Relaxed crystal structures

AuRhO2 (P63/mmc), relaxed in r2SCAN:
{"group": "P6_3/mmc", "cell": {"a": 3.096, "c": 12.242}, "sites": [["Au", "2c", "1/3", "2/3", 0.25], ["Rh", "2a", 0, 0, 0], ["O", "4f", "1/3", "2/3", 0.0815]]}
